Relaxed surfaces of Ta4S5Se2 (R3)

Miller indices refer to the conventional cell with roughly a = 8.8 Å, c = 18.2 Å. A slab's termination, or an adsorbate's site, needn't be the most stable one. Unless it was free, the lattice is the bulk crystal's, which may come from another functional.

A (0001) slab (20 S, 8 Se and 16 Ta atoms), relaxed in r2SCAN+rVV10 with the first 22 atoms held:
44
Lattice="8.8866 0 0 -4.4433 7.696 0 0 0 25.343" pbc="T T F"
Ta 3.842 0.736 10.201
Ta 0.624 1.821 10.163
Ta 6.328 2.959 10.201
Ta 3.16 4 10.201
Ta 0 5.131 10.188
Ta -3.178 6.245 10.163
Ta 2.554 7.326 10.163
S 4.443 2.565 11.735
S 1.249 3.669 11.767
S -1.89 4.78 11.767
S 0.641 6.943 11.767
Se 1.909 0.379 11.864
Se 7.604 1.463 11.864
Se 3.817 5.853 11.864
Ta 0 5.131 13.479
Se 0 0 14.531
S 5.695 1.104 14.694
S 2.552 2.212 14.694
S -0.678 3.198 14.668
S 5.083 4.38 14.694
S 2.012 5.51 14.668
S -1.335 6.684 14.668
Ta 0 0 8.022
Se 4.443 2.565 8.466
S 2.155 0.396 8.564
S 7.466 1.668 8.564
S 1.24 3.653 8.649
S -1.9 4.796 8.649
S 3.709 5.632 8.564
S 0.66 6.943 8.649
Ta 1.898 0.405 16.234
Ta 7.587 1.441 16.234
Ta 4.443 2.565 16.241
Ta 1.257 3.667 16.183
Ta -1.896 4.774 16.183
Ta 3.845 5.85 16.234
Ta 0.639 6.951 16.183
S 0 0 17.755
S 5.701 1.084 17.761
S 2.531 2.216 17.761
S 5.097 4.396 17.761
Se -0.639 3.296 17.916
Se 1.908 5.495 17.916
Se -1.269 6.601 17.916

A (12-32) slab (40 S, 16 Se and 32 Ta atoms), relaxed in r2SCAN+rVV10 with the first 36 atoms held:
88
Lattice="11.9015 0 0 -3.8966 12.5115 0 0 0 25.5209" pbc="T T F"
S 2.987 1.559 10.608
S 5.864 3.333 10.62
S 8.687 5.099 10.6
S 2.464 8.681 10.634
Se 5.372 10.389 10.635
Se -0.329 6.813 10.654
Se -3.679 12.188 10.654
Ta 10.92 1.533 11.971
Ta 1.87 3.279 11.971
Ta 4.721 5.123 11.986
Ta 7.608 6.883 11.966
Ta -1.479 8.671 12.017
Ta 1.361 10.459 11.98
Ta 4.202 12.268 11.961
S 5.746 0.311 12.422
S 2.292 5.638 12.384
S 5.297 7.522 12.371
Se 7.984 9.388 12.387
S -0.975 11.054 12.438
S 8.569 2.16 12.533
S -0.475 3.893 12.451
Ta 3.028 7.806 12.988
S 1.094 1.392 13.403
Se 4.003 3.1 13.404
Se 6.853 4.899 13.423
S 9.623 6.782 13.377
S 0.598 8.555 13.389
S 3.421 10.322 13.369
Se 6.307 12.035 13.423
Ta -0.009 3.17 14.749
Ta 2.832 4.979 14.73
Ta 5.654 6.756 14.74
Ta 8.506 8.501 14.74
Ta 2.342 12.106 14.735
Ta 9.053 1.382 14.786
Ta -0.545 10.346 14.755
Se 8.143 6.177 7.194
S 1.899 0.701 7.291
Se 4.949 3.799 7.25
Se -0.653 7.55 7.348
S 6.662 11.369 7.332
S 2.342 9.343 7.56
S 7.842 3.275 7.899
Ta -3.17 11.526 8.332
Ta 6.677 5.258 9.133
Ta 9.428 7.071 9.174
Ta 0.385 8.828 9.209
Ta 9.918 0.008 9.339
Ta 0.985 1.662 9.279
Ta 3.839 3.595 9.338
Ta 3.098 10.586 9.333
Se 1.41 4.213 9.433
S 7.481 0.407 9.573
S 10.593 2.373 9.603
S -1.994 9.498 9.633
S 4.339 5.927 9.679
S 7.104 7.626 9.682
S 0.787 11.219 9.709
Ta 8.261 2.627 10.002
S 3.943 0.3 14.978
S -3.029 10.886 15.013
S 0.458 5.608 15.11
S 9.5 3.813 15.158
S 6.111 9.193 15.163
Se 6.621 2.128 15.279
S 3.246 7.417 15.307
Ta 1.686 0.504 15.729
S 11.168 1.237 16.225
S 2.067 3 16.158
S 4.407 11.945 16.219
Se 5.003 4.715 16.283
S 7.682 6.653 16.253
Se -1.287 8.378 16.342
Se 1.552 10.146 16.323
Ta -2.371 10.451 17.231
Ta 0.216 12.055 17.22
Ta 10.196 3.148 17.264
Ta 0.922 4.774 17.261
Ta 6.446 8.343 17.293
Ta 7.371 1.174 17.428
Ta 3.583 6.368 17.376
S 1.97 0.118 18.132
S -1.12 5.127 18.381
S 4.588 8.085 18.666
S 7.825 9.633 18.658
S 5.598 0.503 18.789
S 8.721 2.296 18.926
Se 2.496 5.132 19.191

A (01-12) slab (20 S, 8 Se and 16 Ta atoms), relaxed in r2SCAN+rVV10 with the first 16 atoms held:
44
Lattice="7.9166 0 0 0 8.8866 0 0 0 26.4755" pbc="T T F"
S 5.484 0 11.125
Ta 7.839 8.286 11.523
S 2.055 0.639 11.66
Se 6.101 3.16 12.047
Ta 0.668 2.554 12.341
S 2.841 3.766 12.543
Se 6.803 6.352 12.873
Ta 1.369 5.708 13.164
S 3.461 6.995 13.311
S 7.611 0.641 13.672
Ta 2.072 0 14.029
S 4.179 1.252 14.154
Se 0.327 3.817 14.565
Ta 2.794 3.16 14.898
Se 5.018 4.443 14.89
S 1.097 6.996 15.32
S 6.183 2.57 7.398
Se 4.206 8.43 7.665
S 2.757 4.918 7.842
S 6.976 5.685 8.217
Ta 4.968 4.276 8.369
Se 7.894 0.007 8.925
Ta 5.74 7.564 9.138
S 3.957 2.523 9.691
Ta 6.357 1.926 9.804
S 0.567 3.086 9.869
Ta 2.493 4.412 10.204
S 4.74 5.695 10.417
Ta 7.153 5.03 10.669
S 1.325 6.44 10.747
S 5.544 7.592 15.548
Ta 3.451 6.34 15.679
S 1.815 1.251 16.19
Ta 7.489 8.86 16.173
Ta 4.231 0.659 16.504
S 6.35 2.067 16.577
S 2.507 4.441 17.03
Ta 4.77 3.774 17.31
Ta 5.709 7.139 17.872
Se 3.276 7.589 18.001
S 0.043 7.993 18.468
Ta 6.368 0.849 18.594
S 6.103 4.988 18.827
Se 4.036 1.856 18.929

A (3-1-24) slab (50 S, 20 Se and 40 Ta atoms), relaxed in r2SCAN+rVV10 with the first 44 atoms held:
110
Lattice="7.9166 0 0 -2.0587 21.2907 0 0 0 27.1703" pbc="T T F"
Ta 6.548 1.207 11.512
Ta 3.681 7.305 11.525
Ta 2.261 10.323 11.534
Ta 0.857 13.384 11.537
Ta -0.54 16.435 11.515
Se 1.113 0.509 11.623
Se -0.327 3.556 11.64
Ta 5.122 4.289 11.556
S 6.1 6.581 11.562
Se 4.745 9.655 11.623
S 3.235 12.652 11.592
S 1.832 15.673 11.574
S 0.373 18.721 11.559
Ta 5.936 19.442 11.56
S 5.276 15.446 12.239
S 4.456 0.213 12.343
Se 2.898 3.213 12.256
S 6.667 12.408 12.331
S 1.587 6.208 12.381
S 0.088 9.422 12.37
S 3.802 18.482 12.357
Ta 3.364 14.558 13.318
S 6.82 1.318 14.02
Ta 4.448 2.081 13.962
S 5.361 4.366 14.005
Ta 3.007 5.087 14.007
Ta 1.56 8.143 13.958
Ta 0.135 11.225 14.002
S 1.113 13.517 14.008
Ta -1.306 14.241 13.971
Ta 5.19 17.259 13.98
S -1.753 19.588 14.038
Ta 3.786 20.32 13.983
Se 4.042 7.445 14.069
Se 2.602 10.492 14.086
Se -0.243 16.591 14.069
S 2.347 1.091 14.685
Se 5.827 10.149 14.702
S 0.874 4.127 14.804
S -0.532 7.149 14.789
S 4.515 13.144 14.828
S 3.017 16.359 14.816
S 1.679 19.344 14.777
Ta 0.435 0.204 15.764
S 6.327 2.96 6.869
S 4.55 7.617 7.424
Se 0.961 17.008 7.366
S 4.357 11.317 7.927
S 0.168 20.416 8.021
Ta 6.099 1.201 8.308
Se 3.646 14.738 8.38
Se 1.834 2.715 8.784
S 0.109 5.781 8.94
Ta 5.771 6.558 9.135
Ta 4.419 9.325 9.14
Ta 0.748 0.555 9.181
Ta 7.345 3.301 9.165
Ta 0.081 18.371 9.22
S 6.821 8.789 9.265
Ta 2.881 12.58 9.291
Ta 1.428 15.462 9.263
S 2.288 8.512 9.747
Se 5.754 17.562 9.676
S 0.83 11.546 9.826
S 3.743 5.446 9.871
S -0.616 14.49 9.854
S 4.521 20.581 9.859
S 5.018 2.432 9.961
Ta 0.373 7.6 10.81
Ta 2.256 2.875 16.446
Ta 0.88 5.976 16.413
Ta 4.482 15.081 16.383
Ta 3.102 18.178 16.407
Se 4.754 2.232 16.546
S 3.237 5.223 16.506
S 1.776 8.277 16.486
Ta -0.638 8.973 16.495
S 0.297 11.266 16.501
Ta 5.879 12.011 16.473
Se -0.965 14.349 16.539
Se 5.563 17.425 16.503
S 4.037 20.471 16.472
Ta 1.61 21.176 16.453
S 5.164 7.968 16.995
S 6.657 4.949 17.129
S 2.308 14.183 17.122
Se 0.89 17.026 17.104
S -0.06 2.037 17.19
S 3.62 11.168 17.158
S -0.477 19.999 17.351
Ta 3.376 7.2 18.314
Ta 1.669 0.883 18.436
Ta 5.023 9.902 18.597
Ta 6.534 6.749 18.658
Ta 3.687 13.142 18.731
Ta 0.237 3.765 18.759
S 3.486 18.183 18.843
Ta 1.205 18.785 18.826
S 4.765 15.256 18.852
Ta 2.408 15.918 18.874
S 1.054 6.121 18.951
S 5.919 12.11 19.067
Se 2.672 3.087 19.153
Se -0.515 9.1 19.216
Se 1.927 21.256 19.181
S 4.642 5.923 19.806
S 3.147 9.04 19.755
S 2.183 13.898 20.337
S 0.834 17.18 20.438
Se 6.91 3.257 20.639

A (20-25) slab (40 S, 16 Se and 32 Ta atoms), relaxed in r2SCAN+rVV10 with the first 33 atoms held:
88
Lattice="8.8866 0 0 -4.4433 17.6046 0 0 0 25.5079" pbc="T T F"
Ta 0 0.771 10.78
S 7.637 2.917 10.93
S 3.804 16.01 10.914
Ta 3.819 9.164 11.131
S 3.191 6.791 11.306
Se 2.535 11.38 11.383
Ta -1.265 17.547 11.525
S 1.89 2.108 11.69
S -2.012 15.169 11.669
Ta -1.884 8.361 11.938
S 6.335 5.984 12.064
Se 5.726 10.59 12.125
Ta 1.889 16.759 12.266
Se 5.069 1.393 12.497
S 1.335 14.314 12.473
S 0.678 5.248 12.721
Ta 1.283 7.602 12.651
S 0 9.699 12.787
Se 4.443 13.482 13.066
Ta -3.842 15.979 13.051
S 8.246 0.532 13.172
Ta 0 3.025 13.178
Ta 4.443 6.77 13.416
S 3.804 4.404 13.549
S 3.194 8.916 13.566
Ta -0.624 15.163 13.767
S -1.252 12.79 13.941
Se -1.909 17.378 14.019
Ta -1.265 5.941 14.161
S 6.874 3.564 14.305
S 6.334 8.107 14.326
Ta 2.559 14.359 14.574
S 1.891 11.983 14.7
Se 7.138 3.606 6.304
S 2.162 12.387 7.061
S 4.607 6.226 7.315
S 5 10.367 7.347
Se 4.359 1.704 7.665
Ta 5.412 3.976 8.035
S -0.708 10.179 8.176
S -0.649 14.484 8.219
Ta 4.356 8.316 8.257
Se 1.357 4.25 8.373
Ta 0.29 12.367 8.42
S 7.649 0.736 8.609
Ta 8.022 3.059 8.562
Ta 3.207 11.38 8.926
S 2.318 9.056 9.018
S 1.904 0.038 9.368
Ta 2.566 2.372 9.389
Se 5.09 12.93 9.404
Ta -2.633 10.694 9.63
S 5.846 8.238 9.917
Ta 5.727 1.573 9.993
S 0.682 16.824 10.092
S 4.455 3.729 10.221
Se -0.015 7.443 10.394
Ta 0.558 9.974 10.418
Ta -0.055 14.602 10.533
S -0.687 12.101 10.632
Se 1.288 16.585 14.782
Ta 1.868 5.153 14.937
S 1.304 2.683 15.199
Se 0.62 7.413 15.16
S 5.152 11.207 15.166
Ta -3.149 13.531 15.329
S 4.457 15.646 15.454
Se 4.503 1.916 15.62
Ta 5.092 4.462 15.662
S 3.777 6.581 15.805
Ta 4.438 9.061 15.873
Ta 0.021 12.929 15.973
S -1.267 14.924 16.217
Ta -0.691 3.621 16.333
Ta 3.262 11.954 16.603
Se 7.027 5.839 16.709
S 1.971 14.005 17.019
S 2.581 9.743 17.128
Ta 2.763 2.958 17.165
Ta -2.57 11.111 17.258
Se 1.203 4.961 17.527
S -0.317 11.304 17.647
S 5.83 8.902 17.787
S 7.73 1.944 17.934
Ta 5.374 2.255 17.87
S 4.497 4.406 18.075
Se 5.078 13.046 18.148
S 3.416 1.321 18.806

A (12-35) slab (50 S, 20 Se and 40 Ta atoms), relaxed in r2SCAN+rVV10 with the first 44 atoms held:
110
Lattice="7.9166 0 0 -2.929 22.9766 0 0 0 26.2295" pbc="T T F"
S 5.552 0.526 12.012
S 6.955 7.091 11.984
S -0.243 10.343 12
S 0.497 13.64 11.979
Se 1.816 20.228 12.049
Se 6.185 3.825 12.065
Se 1.113 16.932 12.065
Se 2.96 4.513 12.219
S 2.12 1.24 12.322
S 3.511 7.738 12.258
Ta 5.423 9.134 12.316
S 4.271 11.203 12.268
S 4.984 14.395 12.333
S -1.527 20.962 12.309
S -2.147 17.643 12.39
Ta 1.41 6.54 12.513
Ta 2.177 9.832 12.516
Ta 2.851 13.161 12.517
Ta 3.596 16.42 12.503
Ta 4.297 19.68 12.495
Ta -2.916 22.974 12.52
Ta 0.736 3.274 12.555
S 0.497 5.048 14.246
S 7.674 1.75 14.267
Se 1.113 8.339 14.332
Se 1.816 11.635 14.316
S 2.623 14.91 14.278
Se 3.256 18.209 14.332
S 4.026 21.475 14.251
S 4.271 2.61 14.535
Se 0.031 18.897 14.486
S 0.582 22.122 14.525
Ta 5.423 0.541 14.583
S 4.984 5.802 14.6
S -1.527 12.369 14.576
S -0.809 15.624 14.589
S 5.77 9.051 14.657
Ta 2.177 1.24 14.783
Ta 2.851 4.568 14.784
Ta 3.596 7.827 14.77
Ta 4.297 11.087 14.762
Ta 5.001 14.381 14.787
Ta -2.193 17.658 14.822
Ta -1.519 20.923 14.78
Se 0.063 21.83 6.291
Se 4.859 9.127 6.547
Se 5.668 12.654 6.512
S 2.676 4.522 7.272
S 1.888 1.435 7.439
S -2.208 17.652 7.499
S 6.273 2.112 7.577
S 6.986 5.342 7.61
S 1.192 15.15 7.646
S 1.999 18.41 7.688
Se 3.066 21.74 7.664
S 0.129 8.669 7.796
S 0.754 11.784 7.824
Ta 0.644 3.281 7.865
Ta 4.197 0.632 8.005
Ta 6.505 10.62 8.019
Ta 5.959 7.589 8.082
Ta -0.693 13.635 8.11
Ta 0.895 20.541 8.131
Ta 4.838 4.043 8.171
Ta -0.056 17.169 8.253
Se 4.645 6.006 9.716
S 5.553 9.188 9.791
S -1.005 15.56 9.813
S -0.223 19.028 9.817
S 0.529 22.231 9.808
Se 3.939 2.487 9.863
Se 6.134 12.343 9.915
Se 2.959 13.098 9.913
S 1.369 6.544 10.037
S 3.513 16.325 9.976
Ta 5.456 17.695 9.954
S 4.283 19.761 10.001
S 0.008 0.055 10.058
S 0.684 3.309 10.138
S 2.14 9.834 10.061
Ta 6.448 2.045 10.185
Ta 7.141 5.341 10.185
Ta 1.41 15.12 10.241
Ta 2.174 18.404 10.247
Ta 0.036 8.585 10.267
Ta 0.734 11.863 10.296
Ta 2.91 21.758 10.26
S 4.006 12.93 16.509
S 2.624 6.324 16.61
Se 3.188 9.623 16.603
Ta 2.473 14.933 16.628
S 5.437 19.401 16.596
Se 1.846 3.016 16.705
S 4.778 16.105 16.675
Se -1.79 22.738 16.706
Ta 4.249 2.263 16.833
Se 0.059 10.371 16.817
Ta 4.892 5.961 16.933
Ta -0.702 15.838 16.875
Ta -0.249 18.77 16.926
Ta 0.643 22.259 16.867
S 5.708 0.379 17.032
Ta -1.498 12.297 16.962
S 1.433 17.005 16.987
Ta 5.661 9.45 17.119
S 0.485 13.736 17.284
S 5.248 3.989 18.113
S 6.148 7.417 18.238
S 0.776 20.4 18.326
S 5.297 11.102 18.757

A (0001) slab (40 S, 16 Se and 32 Ta atoms), relaxed in r2SCAN+rVV10 with the first 30 atoms held:
88
Lattice="8.8866 0 0 0 15.392 0 0 0 26.9581" pbc="T T F"
S 4.443 2.565 11.735
S 0 10.261 11.735
S 1.249 3.669 11.767
S 6.996 4.78 11.767
S 0.641 6.943 11.767
S 5.693 11.365 11.767
S 2.553 12.476 11.767
S 5.084 14.639 11.767
Se 1.909 0.379 11.864
Se 7.604 1.463 11.864
Se 3.817 5.853 11.864
Se 6.352 8.075 11.864
Se 3.16 9.159 11.864
Se 8.261 13.549 11.864
Ta 0 5.131 13.479
Ta 4.443 12.827 13.479
Se 0 0 14.531
Se 4.443 7.696 14.531
S 5.695 1.104 14.694
S 2.552 2.212 14.694
S 8.209 3.198 14.668
S 5.083 4.38 14.694
S 2.012 5.51 14.668
S 7.552 6.684 14.668
S 1.252 8.8 14.694
S 6.995 9.908 14.694
S 3.766 10.894 14.668
S 0.639 12.076 14.694
S 6.456 13.206 14.668
S 3.109 14.38 14.668
Ta 8.883 15.381 8.037
Se 4.44 2.61 8.458
Se 0.011 10.218 8.46
S 2.145 0.406 8.598
S 7.481 1.671 8.593
S 1.265 3.689 8.631
S 5.678 11.357 8.646
S 2.562 12.458 8.634
S 8.166 13.317 8.6
S 5.101 14.646 8.639
S 6.997 4.802 8.655
S 3.801 5.865 8.658
S 0.61 6.956 8.675
S 6.323 8.05 8.665
S 3.166 9.158 8.684
Ta 3.886 0.755 10.209
Ta 0.642 1.883 10.174
Ta 6.308 2.991 10.21
Ta 3.162 4.029 10.19
Ta 0.007 5.124 10.19
Ta 5.714 6.22 10.179
Ta 2.531 7.287 10.175
Ta 8.216 8.442 10.189
Ta 5.075 9.556 10.178
Ta 1.897 10.653 10.193
Ta 7.593 11.645 10.21
Ta 4.444 12.829 10.183
Ta 1.31 13.905 10.174
Ta 6.965 15.016 10.176
Ta 4.39 2.641 16.077
Ta 1.913 0.388 16.223
Ta 1.257 3.687 16.207
Ta 7.022 4.775 16.2
Ta 3.816 5.877 16.235
Ta 0.651 6.943 16.194
Ta 6.318 8.085 16.233
Ta 3.138 9.121 16.234
Ta 0.008 10.25 16.238
Ta 5.693 11.337 16.172
Ta 2.554 12.46 16.188
Ta 8.316 13.539 16.233
Ta 5.108 14.621 16.225
Ta 7.616 1.408 16.27
S 2.499 2.193 17.847
S 5.126 4.478 17.838
S 4.435 7.7 17.775
S 1.256 8.776 17.767
S 6.978 9.89 17.752
S 0.662 12.078 17.762
S 0.085 15.345 17.767
Se 1.904 5.508 17.943
Se 7.623 6.61 17.927
Se 3.802 10.973 17.915
Se 6.387 13.077 17.916
Se 3.192 14.273 17.934
Se 8.26 3.282 17.954
S 6.159 0.579 18.152
Ta 4.747 2.275 18.575

A (10-11) slab (20 S, 8 Se and 16 Ta atoms), relaxed in r2SCAN+rVV10 with the first 17 atoms held:
44
Lattice="7.9166 0 0 -2.929 7.3549 0 0 0 28.3378" pbc="T T F"
S 3.511 0.556 11.546
S 4.026 7.233 11.729
Ta -1.519 7.125 12.486
S 5.77 3.069 12.626
Se 1.113 2.308 12.809
Ta 3.596 2.175 13.47
Se 0.031 5.348 13.504
Se 3.256 4.711 13.806
Ta 5.723 4.579 14.532
S 4.984 0.476 14.584
S -2.432 7.018 14.77
Ta -0.078 6.972 15.489
S -0.809 2.834 15.603
S 2.623 2.08 15.798
Ta 5.001 1.977 16.524
S 1.342 5.277 16.501
S 4.745 4.435 16.82
S 1.364 4.71 6.76
S 4.926 5.857 7.477
Ta 1.073 2.707 7.905
S 2.243 0.78 8.361
Ta 2.952 4.997 8.519
S 5.554 0.125 8.779
S 4.358 3.273 9.39
Ta 5 7.297 9.41
S -0.246 2.444 9.8
Ta 2.212 2.386 10.446
S -1.501 5.638 10.509
Ta 5.394 1.631 10.741
Se 1.812 4.937 10.775
Ta 4.317 4.761 11.441
Ta -0.771 4.357 17.538
S 6.366 0.245 17.738
Ta 2.492 3.663 17.82
Se -1.128 6.902 17.859
S 0.582 2.469 18.412
Ta 1.305 6.691 18.572
S 4.046 1.868 18.875
Ta 6.494 1.993 19.497
S 2.789 4.984 19.746
Se 6.007 4.449 19.882
Ta 0.579 4.047 20.282
Se 0.481 6.521 20.991
Se -0.045 1.934 21.597
